Relaxed structures from a DFT study of Sb on Ga's site at the I2 stacking fault on (0001) in GaN (P63mc)

They can include metastable forms and reference structures, such as a clean host or a free molecule. Learned potentials proposed many of the starting structures, and made any amorphous part.

A guest at one site (Ga119N120Sb), relaxed in r2SCAN:
240
Lattice="9.551 -5.5143 0 0 11.0286 0 -1.5918 -0.9191 25.9299" pbc="T T T"
Ga 7.951 -2.76 0.006
Ga 3.176 -0.003 0.002
Ga 6.361 -0.002 0.003
Ga 9.544 -0.003 0.007
Ga 1.585 2.753 0.002
Ga 4.768 2.754 0
Ga 7.951 2.753 0.001
Ga 3.178 5.512 0.003
Ga 6.359 5.511 0.001
Ga 9.543 5.511 0.007
Ga 1.584 8.268 0.006
Ga 4.769 8.268 0.007
N 4.773 -2.758 1.955
N 7.957 -2.757 1.954
N -0.003 0 1.955
N 3.181 0 1.952
N 6.366 0 1.952
N 1.589 2.757 1.952
N 4.774 2.757 1.951
N 7.957 2.757 1.951
N -0.003 5.514 1.955
N 3.182 5.514 1.952
N 6.365 5.514 1.951
N 1.59 8.271 1.954
Ga 6.366 -3.677 2.589
Ga 1.59 -0.919 2.59
Ga 4.774 -0.918 2.588
Ga 7.957 -0.919 2.59
Ga -0.001 1.838 2.59
Ga 3.182 1.838 2.588
Ga 6.366 1.839 2.589
Ga 1.591 4.595 2.588
Ga 4.774 4.595 2.589
Ga 7.957 4.595 2.589
Ga -0.003 7.353 2.589
Ga 3.182 7.352 2.59
N 6.371 -3.675 4.537
N 1.595 -0.916 4.538
N 4.779 -0.915 4.538
N 7.963 -0.917 4.539
N 0.003 1.84 4.538
N 3.187 1.841 4.538
N 6.372 1.842 4.539
N 1.596 4.598 4.538
N 4.78 4.599 4.539
N 7.962 4.598 4.538
N 0.002 7.356 4.537
N 3.187 7.356 4.539
Ga 4.781 -2.754 5.172
Ga 7.962 -2.756 5.174
Ga 0.003 0.003 5.175
Ga 3.187 0.003 5.174
Ga 6.372 0.004 5.175
Ga 1.595 2.76 5.174
Ga 4.779 2.761 5.174
Ga 7.963 2.761 5.177
Ga 0.005 5.519 5.172
Ga 3.188 5.518 5.175
Ga 6.372 5.518 5.177
Ga 1.594 8.275 5.174
N 4.788 -2.75 7.12
N 7.967 -2.755 7.122
N 0.006 0.005 7.125
N 3.191 0.005 7.124
N 6.379 0.006 7.125
N 1.599 2.763 7.124
N 4.785 2.764 7.123
N 7.97 2.765 7.127
N 0.011 5.523 7.12
N 3.194 5.523 7.125
N 6.379 5.521 7.127
N 1.597 8.279 7.122
Ga 6.376 -3.67 7.766
Ga 1.597 -0.913 7.76
Ga 4.785 -0.913 7.757
Ga 7.975 -0.917 7.753
Ga 0.007 1.842 7.76
Ga 3.193 1.844 7.757
Ga 6.379 1.846 7.759
Ga 1.601 4.603 7.757
Ga 4.787 4.603 7.759
Ga 7.968 4.602 7.77
Ga 0.009 7.358 7.766
Ga 3.192 7.367 7.753
N 6.379 -3.667 9.719
N 1.598 -0.91 9.71
N 4.792 -0.908 9.706
N 7.99 -0.922 9.699
N 0.01 1.841 9.71
N 3.196 1.847 9.707
N 6.385 1.847 9.708
N 1.609 4.606 9.706
N 4.791 4.608 9.708
N 7.972 4.604 9.724
N 0.013 7.359 9.719
N 3.196 7.382 9.699
Ga 3.193 0.005 10.333
Ga 6.402 -0.001 10.317
Ga 1.6 2.765 10.333
Ga 4.791 2.768 10.335
Ga 3.199 5.546 10.317
Ga 7.975 -2.752 10.353
Ga 4.788 -2.741 10.353
Ga 0.013 0.009 10.358
Ga 7.973 2.764 10.359
Ga 0.019 5.519 10.353
Ga 6.379 5.524 10.359
Ga 1.603 8.285 10.353
N 7.981 -2.757 12.307
N 4.792 -2.735 12.31
N 0.024 0.015 12.319
N 3.196 0.004 12.286
N 6.429 -0.012 12.253
N 1.601 2.768 12.285
N 4.785 2.764 12.293
N 7.973 2.767 12.316
N 0.026 5.52 12.31
N 6.382 5.524 12.316
N 3.203 5.575 12.253
N 1.602 8.292 12.307
Ga 6.394 -1.831 12.946
Ga 1.624 0.939 12.93
Ga 4.828 0.89 12.851
Ga 7.984 0.923 12.948
Ga 3.184 3.738 12.851
Ga 1.61 6.455 12.946
Ga 4.791 6.455 12.948
Ga 7.978 -4.589 12.958
Ga 3.196 -1.826 12.952
Ga 0.016 3.683 12.952
Ga 6.375 3.682 12.953
Ga 0.014 9.205 12.958
N 4.949 0.743 14.752
N 3.117 3.916 14.752
N 7.989 -4.602 14.915
N 6.413 -1.877 14.903
N 3.186 -1.836 14.911
N 1.643 0.95 14.922
N 7.991 0.922 14.907
N 0.002 3.679 14.911
N 6.362 3.674 14.91
N 1.58 6.494 14.903
N 4.793 6.462 14.907
N 0.008 9.222 14.915
Ga 4.817 -0.994 15.542
Ga 6.391 1.818 15.543
Ga 4.768 4.627 15.543
Ga 1.547 4.671 15.542
Ga 6.395 -3.69 15.558
Ga 1.606 -0.918 15.577
Ga 7.965 -0.917 15.557
Ga 0.007 1.852 15.577
Sb 3.383 1.954 15.64
Ga 7.957 4.595 15.561
Ga 0.001 7.385 15.558
Ga 3.187 7.358 15.557
N 6.352 -3.686 17.512
N 1.569 -0.93 17.527
N 4.766 -0.925 17.504
N 7.951 -0.928 17.512
N -0.022 1.825 17.527
N 6.343 1.815 17.509
N 1.58 4.592 17.504
N 4.742 4.588 17.509
N 7.936 4.583 17.515
N -0.017 7.346 17.512
N 3.17 7.351 17.512
N 3.102 1.793 17.85
Ga 6.338 3.66 18.147
Ga 7.932 -4.607 18.162
Ga 3.171 -1.841 18.163
Ga 6.358 -1.848 18.156
Ga 4.773 0.891 18.227
Ga 7.945 0.909 18.156
Ga -0.009 3.669 18.163
Ga 3.157 3.69 18.227
Ga 1.578 6.432 18.156
Ga 4.759 6.428 18.156
Ga -0.024 9.175 18.162
Ga 1.509 0.872 18.26
N 7.936 -4.605 20.113
N 3.167 -1.844 20.116
N 6.353 -1.848 20.109
N 7.945 0.91 20.109
N -0.014 3.667 20.116
N 6.347 3.666 20.105
N 1.575 6.428 20.109
N 4.76 6.428 20.109
N -0.021 9.177 20.113
N 1.533 0.886 20.196
N 4.78 0.897 20.163
N 3.165 3.693 20.164
Ga 3.158 1.824 20.739
Ga 6.348 -3.684 20.753
Ga 1.568 -0.948 20.785
Ga 4.764 -0.939 20.773
Ga 7.943 -0.926 20.752
Ga -0.038 1.834 20.785
Ga 6.362 1.833 20.768
Ga 1.568 4.597 20.773
Ga 4.767 4.595 20.768
Ga 7.94 4.585 20.751
Ga -0.017 7.342 20.753
Ga 3.168 7.344 20.752
N 6.353 -3.682 22.704
N 1.579 -0.937 22.727
N 4.763 -0.932 22.718
N 7.945 -0.924 22.704
N -0.023 1.838 22.727
N 3.17 1.831 22.703
N 6.36 1.835 22.715
N 1.573 4.593 22.718
N 4.768 4.592 22.715
N 7.947 4.589 22.703
N -0.013 7.345 22.704
N 3.171 7.344 22.704
Ga 6.358 -1.846 23.349
Ga 1.579 0.913 23.342
Ga 4.761 0.914 23.34
Ga 7.948 0.912 23.347
Ga 3.172 3.668 23.34
Ga 1.579 6.43 23.349
Ga 4.763 6.429 23.347
Ga 7.941 -4.603 23.351
Ga 3.173 -1.85 23.355
Ga -0.017 3.675 23.355
Ga 6.358 3.672 23.351
Ga -0.017 9.181 23.351
N 7.949 -4.6 25.299
N 3.177 -1.843 25.302
N 6.362 -1.842 25.297
N 1.584 0.915 25.294
N 4.768 0.916 25.293
N 7.953 0.915 25.297
N -0.009 3.675 25.302
N 3.176 3.673 25.293
N 6.36 3.673 25.298
N 1.585 6.432 25.297
N 4.768 6.431 25.297
N -0.01 9.186 25.299

A guest at one site (Ga119N120Sb), relaxed in r2SCAN:
240
Lattice="9.551 -5.5143 0 0 11.0286 0 -1.5918 -0.9191 25.9299" pbc="T T T"
Ga 4.775 -2.756 0.009
Ga 7.959 -2.756 0.007
Ga -0.001 0 0.009
Ga 0 5.515 0.009
Ga 1.591 8.272 0.007
N 3.182 0.002 1.948
N 6.367 0.002 1.948
N 1.592 2.757 1.948
N 4.775 2.758 1.944
N 7.957 2.757 1.947
N 3.184 5.515 1.948
N 6.365 5.515 1.947
N 4.775 -2.757 1.957
N 7.959 -2.756 1.956
N -0.001 0.001 1.958
N -0.001 5.515 1.957
N 1.591 8.272 1.956
Ga 6.367 -3.677 2.584
Ga 1.593 -0.917 2.585
Ga 4.775 -0.916 2.582
Ga 7.957 -0.917 2.585
Ga 0.001 1.84 2.585
Ga 3.184 1.84 2.581
Ga 6.365 1.84 2.58
Ga 1.593 4.595 2.582
Ga 4.775 4.595 2.58
Ga 7.956 4.595 2.581
Ga -0.002 7.354 2.584
Ga 3.183 7.351 2.585
N 6.367 -3.676 4.535
N 1.591 -0.918 4.537
N 4.775 -0.918 4.535
N 7.958 -0.918 4.537
N -0.001 1.839 4.537
N 3.183 1.839 4.534
N 6.367 1.839 4.534
N 1.592 4.596 4.535
N 4.775 4.596 4.534
N 7.957 4.595 4.534
N -0.001 7.354 4.535
N 3.183 7.353 4.537
Ga 4.776 -2.757 5.167
Ga 7.958 -2.757 5.168
Ga -0.002 0 5.167
Ga 3.183 0.001 5.167
Ga 6.367 0.001 5.167
Ga 1.591 2.758 5.167
Ga 4.775 2.758 5.166
Ga 7.958 2.758 5.167
Ga 0 5.516 5.167
Ga 3.183 5.515 5.167
Ga 6.366 5.515 5.167
Ga 1.59 8.272 5.168
N 4.777 -2.757 7.118
N 7.957 -2.758 7.119
N -0.004 -0.001 7.12
N 3.183 -0.001 7.119
N 6.369 -0.001 7.12
N 1.59 2.759 7.119
N 4.776 2.759 7.118
N 7.96 2.757 7.119
N 0 5.517 7.118
N 3.183 5.518 7.12
N 6.366 5.517 7.119
N 1.589 8.271 7.119
Ga 1.589 -0.92 7.749
Ga 4.777 -0.92 7.749
Ga -0.003 1.838 7.749
Ga 3.183 1.839 7.746
Ga 6.369 1.838 7.749
Ga 1.591 4.599 7.749
Ga 4.775 4.599 7.749
Ga 6.366 -3.676 7.758
Ga 7.963 -0.921 7.751
Ga 7.954 4.593 7.751
Ga -0.001 7.353 7.758
Ga 3.183 7.358 7.751
N 6.367 -3.676 9.714
N 1.586 -0.919 9.701
N 4.78 -0.92 9.701
N 7.97 -0.925 9.703
N -0.004 1.835 9.701
N 3.183 1.839 9.698
N 6.37 1.835 9.701
N 1.593 4.601 9.701
N 4.773 4.601 9.701
N 7.947 4.589 9.703
N -0.001 7.353 9.714
N 3.183 7.366 9.703
Ga 4.776 -2.753 10.346
Ga 7.961 -2.759 10.346
Ga -0.014 -0.007 10.323
Ga 3.183 -0.004 10.318
Ga 6.38 -0.007 10.323
Ga 1.587 2.76 10.318
Ga 4.779 2.76 10.318
Ga 7.956 2.755 10.346
Ga 0.003 5.514 10.346
Ga 3.183 5.53 10.323
Ga 6.363 5.514 10.346
Ga 1.59 8.276 10.346
N 7.964 -2.761 12.305
N 4.776 -2.749 12.305
N -0.024 -0.013 12.272
N 3.183 -0.004 12.273
N 6.39 -0.013 12.272
N 1.587 2.76 12.273
N 4.779 2.76 12.273
N 7.953 2.753 12.305
N 0.006 5.513 12.305
N 3.183 5.542 12.272
N 6.36 5.513 12.305
N 1.589 8.279 12.305
Ga 7.953 -4.6 12.942
Ga 3.183 -1.833 12.943
Ga 6.374 -1.839 12.942
Ga 1.572 0.909 12.855
Ga 4.794 0.909 12.855
Ga 7.964 0.915 12.942
Ga 0.003 3.675 12.943
Ga 3.183 3.699 12.855
Ga 6.363 3.675 12.944
Ga 1.593 6.441 12.942
Ga 4.773 6.441 12.942
Ga -0.008 9.189 12.942
N 1.517 0.877 14.792
N 4.849 0.877 14.793
N 3.183 3.762 14.793
N 7.947 -4.603 14.899
N 3.183 -1.827 14.903
N 6.38 -1.843 14.899
N 7.97 0.911 14.899
N 0.008 3.672 14.903
N 6.358 3.672 14.903
N 1.593 6.448 14.899
N 4.773 6.448 14.9
N -0.014 9.186 14.899
Ga 6.367 -3.675 15.554
Ga 1.572 -0.943 15.554
Ga 4.793 -0.943 15.554
Ga 7.966 -0.923 15.559
Ga -0.032 1.835 15.554
Ga 6.397 1.835 15.554
Ga 1.579 4.625 15.554
Ga 4.787 4.625 15.554
Ga 7.951 4.592 15.559
Ga -0.001 7.353 15.554
Ga 3.183 7.362 15.559
Sb 3.183 1.839 15.651
N 6.367 -3.675 17.501
N 1.586 -0.907 17.503
N 4.78 -0.907 17.504
N 7.967 -0.923 17.508
N 0.007 1.829 17.503
N 6.359 1.829 17.504
N 1.603 4.595 17.504
N 4.763 4.595 17.504
N 7.95 4.591 17.508
N -0.001 7.353 17.501
N 3.183 7.363 17.508
Ga 7.954 -4.597 18.159
Ga 3.183 -1.824 18.163
Ga 6.371 -1.84 18.159
Ga 7.963 0.917 18.159
Ga 0.011 3.67 18.163
Ga 6.355 3.67 18.163
Ga 1.591 6.439 18.159
Ga 4.775 6.439 18.159
Ga -0.005 9.189 18.159
Ga 1.548 0.895 18.275
Ga 4.817 0.895 18.276
N 3.183 1.839 18.279
Ga 3.183 3.726 18.275
N 7.943 -4.597 20.105
N 3.183 -1.832 20.113
N 6.377 -1.849 20.105
N 7.974 0.917 20.105
N 0.004 3.674 20.113
N 6.362 3.674 20.113
N 1.586 6.449 20.105
N 4.78 6.449 20.105
N -0.011 9.179 20.105
N 1.498 0.866 20.213
N 4.868 0.866 20.213
N 3.183 3.784 20.213
Ga 3.183 1.839 20.579
Ga 6.367 -3.675 20.755
Ga 1.576 -0.947 20.793
Ga 4.79 -0.947 20.793
Ga 7.959 -0.919 20.751
Ga -0.033 1.84 20.793
Ga 6.399 1.84 20.793
Ga 1.574 4.623 20.793
Ga 4.792 4.624 20.793
Ga 7.958 4.596 20.751
Ga -0.001 7.353 20.755
Ga 3.183 7.354 20.751
N 3.183 1.839 22.642
N 6.367 -3.675 22.706
N 1.591 -0.936 22.732
N 4.775 -0.936 22.732
N 7.954 -0.916 22.703
N -0.016 1.848 22.732
N 6.382 1.848 22.732
N 1.575 4.605 22.732
N 4.79 4.605 22.732
N 7.963 4.598 22.703
N 3.183 7.348 22.703
N -0.001 7.353 22.706
Ga 1.606 0.929 23.312
Ga 4.759 0.929 23.312
Ga 3.183 3.659 23.312
Ga 7.954 -4.596 23.354
Ga 3.183 -1.847 23.359
Ga 6.37 -1.84 23.354
Ga 7.963 0.918 23.354
Ga -0.009 3.682 23.359
Ga 6.375 3.682 23.359
Ga 1.591 6.439 23.354
Ga 4.775 6.439 23.354
Ga -0.005 9.189 23.354
N 7.955 -4.597 25.302
N 3.183 -1.84 25.306
N 6.371 -1.839 25.302
N 1.593 0.921 25.279
N 4.773 0.921 25.279
N 7.962 0.917 25.302
N -0.004 3.679 25.306
N 3.183 3.675 25.279
N 6.369 3.679 25.306
N 1.592 6.438 25.302
N 4.774 6.438 25.302
N -0.005 9.19 25.302
Ga 1.59 -0.913 25.924
Ga 4.775 -0.913 25.923
Ga 0.003 1.836 25.924
Ga 3.183 1.839 25.917
Ga 6.362 1.836 25.923
Ga 1.596 4.594 25.923
Ga 4.77 4.594 25.923

A guest at one site (Ga119N120Sb), relaxed in r2SCAN:
240
Lattice="9.551 -5.5143 0 0 11.0286 0 -1.5918 -0.9191 25.9299" pbc="T T T"
N 4.771 -2.743 1.939
N 7.949 -2.743 1.926
N -0.002 0.001 1.928
N 3.182 0.014 1.943
N 6.365 0.001 1.928
N 1.585 2.77 1.936
N 4.778 2.77 1.936
N 7.965 2.772 1.926
N -0.009 5.531 1.929
N 3.182 5.533 1.921
N 6.372 5.531 1.929
N 1.592 8.285 1.939
Ga -0.018 1.84 2.549
Ga 6.381 1.84 2.549
Ga 6.363 -3.662 2.577
Ga 1.589 -0.907 2.579
Ga 4.774 -0.906 2.579
Ga 7.958 -0.909 2.576
Ga 3.182 1.855 2.571
Ga 1.588 4.62 2.554
Ga 4.775 4.62 2.554
Ga 7.956 4.605 2.576
Ga 0 7.366 2.577
Ga 3.182 7.366 2.579
N 6.356 -3.657 4.528
N 1.593 -0.898 4.537
N 4.77 -0.898 4.537
N 7.961 -0.909 4.53
N -0.038 1.829 4.485
N 6.401 1.83 4.485
N 3.181 1.876 4.535
N 1.587 4.634 4.495
N 4.776 4.634 4.495
N 7.953 4.605 4.53
N 0.007 7.372 4.528
N 3.182 7.369 4.532
Ga 1.53 2.79 5.081
Ga 4.832 2.79 5.081
Ga 4.768 -2.74 5.175
Ga 7.949 -2.746 5.171
Ga -0.008 0.012 5.169
Ga 3.182 0.032 5.156
Ga 6.371 0.012 5.17
Ga 7.965 2.768 5.171
Ga -0.002 5.534 5.171
Ga 3.181 5.525 5.16
Ga 6.365 5.534 5.171
Ga 1.595 8.288 5.175
N 1.319 2.849 6.975
N 5.042 2.847 6.976
N 4.751 -2.735 7.131
N 7.892 -2.738 7.124
N -0.004 0.009 7.129
N 3.182 0.038 7.137
N 6.367 0.009 7.129
N 8.022 2.776 7.124
N 3.182 5.507 7.12
N -0.017 5.556 7.126
N 6.38 5.555 7.126
N 1.612 8.293 7.131
Ga 6.335 -3.655 7.779
Ga 1.579 -0.909 7.79
Ga 4.784 -0.91 7.79
Ga 7.959 -0.911 7.767
Ga -0.094 1.843 7.763
Ga 6.458 1.842 7.764
Sb 3.181 2.051 7.835
Ga 1.555 4.615 7.757
Ga 4.807 4.615 7.757
Ga 7.956 4.603 7.767
Ga 0.028 7.374 7.779
Ga 3.182 7.35 7.772
N 6.361 -3.691 9.733
N 1.591 -0.942 9.741
N 4.772 -0.942 9.741
N 7.953 -0.928 9.723
N -0.006 1.831 9.724
N 6.37 1.831 9.724
N 1.582 4.565 9.723
N 4.781 4.565 9.723
N 7.961 4.586 9.723
N 0.002 7.338 9.733
N 3.182 7.327 9.727
N 3.183 1.752 10.025
Ga 4.772 -2.784 10.378
Ga 7.95 -2.764 10.371
Ga 0 -0.009 10.371
Ga 6.364 -0.009 10.371
Ga 1.567 2.742 10.438
Ga 4.797 2.742 10.439
Ga 7.965 2.75 10.371
Ga -0.005 5.498 10.369
Ga 3.182 5.483 10.358
Ga 6.369 5.498 10.369
Ga 1.592 8.245 10.378
Ga 3.182 -0.086 10.468
N 4.771 -2.782 12.331
N 7.952 -2.767 12.325
N 0.002 -0.012 12.325
N 6.362 -0.012 12.326
N 7.963 2.747 12.325
N -0.008 5.499 12.325
N 3.182 5.49 12.318
N 6.371 5.499 12.325
N 1.592 8.247 12.331
N 3.182 -0.058 12.407
N 1.57 2.75 12.378
N 4.794 2.75 12.379
Ga 7.96 -4.606 12.966
Ga 3.182 -1.886 13.009
Ga 6.359 -1.852 12.968
Ga 1.591 0.899 12.99
Ga 4.772 0.899 12.99
Ga 7.955 0.908 12.967
Ga -0.019 3.67 12.989
Ga 3.182 3.66 12.985
Ga 6.382 3.67 12.99
Ga 1.589 6.408 12.966
Ga 4.774 6.408 12.966
Ga 0.005 9.177 12.968
N 7.959 -4.605 14.92
N 6.362 -1.85 14.921
N 1.588 0.906 14.939
N 4.776 0.905 14.939
N 7.956 0.909 14.92
N -0.011 3.668 14.937
N 3.182 3.664 14.935
N 6.375 3.668 14.937
N 1.59 6.416 14.92
N 4.774 6.416 14.92
N 0.001 9.179 14.921
N 3.182 -1.867 14.952
Ga 6.364 -3.689 15.562
Ga 1.591 -0.934 15.573
Ga 4.772 -0.934 15.573
Ga 7.95 -0.927 15.569
Ga -0.004 1.828 15.57
Ga 3.182 1.825 15.573
Ga 6.368 1.828 15.57
Ga 1.587 4.582 15.57
Ga 4.777 4.582 15.57
Ga 7.964 4.588 15.569
Ga -0.001 7.34 15.561
Ga 3.182 7.326 15.575
N 6.365 -3.684 17.513
N 1.59 -0.928 17.521
N 4.774 -0.928 17.521
N 7.954 -0.925 17.518
N -0.003 1.831 17.519
N 3.182 1.83 17.521
N 6.367 1.831 17.519
N 1.589 4.587 17.518
N 4.775 4.587 17.519
N 7.96 4.589 17.518
N -0.001 7.344 17.513
N 3.182 7.339 17.522
Ga 7.957 -4.602 18.155
Ga 3.182 -1.848 18.154
Ga 6.365 -1.847 18.156
Ga 1.589 0.911 18.156
Ga 4.774 0.911 18.156
Ga 7.958 0.913 18.154
Ga -0.004 3.669 18.154
Ga 3.182 3.669 18.155
Ga 6.368 3.669 18.154
Ga 1.588 6.424 18.156
Ga 4.775 6.424 18.156
Ga -0.001 9.182 18.155
N 7.957 -4.598 20.104
N 3.181 -1.842 20.104
N 6.365 -1.842 20.104
N 1.59 0.916 20.105
N 4.774 0.916 20.104
N 7.958 0.916 20.103
N -0.002 3.673 20.104
N 3.181 3.673 20.105
N 6.366 3.673 20.103
N 1.589 6.43 20.105
N 4.774 6.43 20.104
N -0.002 9.187 20.104
Ga 6.366 -3.679 20.742
Ga 1.59 -0.922 20.741
Ga 4.773 -0.922 20.741
Ga 7.957 -0.921 20.74
Ga -0.002 1.836 20.741
Ga 3.182 1.835 20.741
Ga 6.366 1.835 20.74
Ga 1.589 4.592 20.742
Ga 4.774 4.592 20.74
Ga 7.958 4.593 20.741
Ga 3.182 7.35 20.74
Ga -0.002 7.35 20.741
N 6.365 -3.675 22.69
N 1.59 -0.917 22.69
N 4.772 -0.917 22.69
N 7.957 -0.916 22.689
N -0.002 1.84 22.691
N 3.182 1.84 22.691
N 6.365 1.839 22.689
N 1.59 4.597 22.691
N 4.773 4.598 22.689
N 7.958 4.597 22.69
N -0.002 7.355 22.689
N 3.181 7.355 22.689
Ga 7.957 -4.593 23.328
Ga 3.181 -1.836 23.328
Ga 6.365 -1.835 23.324
Ga 1.59 0.921 23.329
Ga 4.774 0.921 23.328
Ga 7.958 0.922 23.326
Ga -0.003 3.679 23.327
Ga 3.182 3.678 23.327
Ga 6.365 3.679 23.324
Ga 1.59 6.437 23.327
Ga 4.772 6.436 23.326
Ga -0.001 9.193 23.328
N 7.956 -4.59 25.278
N 3.179 -1.832 25.277
N 6.365 -1.831 25.271
N 1.59 0.926 25.279
N 4.775 0.925 25.278
N 7.96 0.928 25.274
N -0.004 3.683 25.276
N 3.183 3.683 25.276
N 6.365 3.683 25.271
N 1.59 6.444 25.275
N 4.77 6.442 25.274
N 0 9.197 25.277
Ga 7.957 -6.431 25.91
Ga 3.18 -3.668 25.918
Ga 6.361 -3.667 25.909
Ga 1.59 -0.912 25.919
Ga 4.773 -0.916 25.91
Ga 7.954 -0.909 25.911
Ga -0.003 1.846 25.914
Ga 3.183 1.846 25.914
Ga 6.369 1.847 25.909
Ga 1.59 4.606 25.906
Ga 4.777 4.605 25.91
Ga -0.001 7.36 25.918
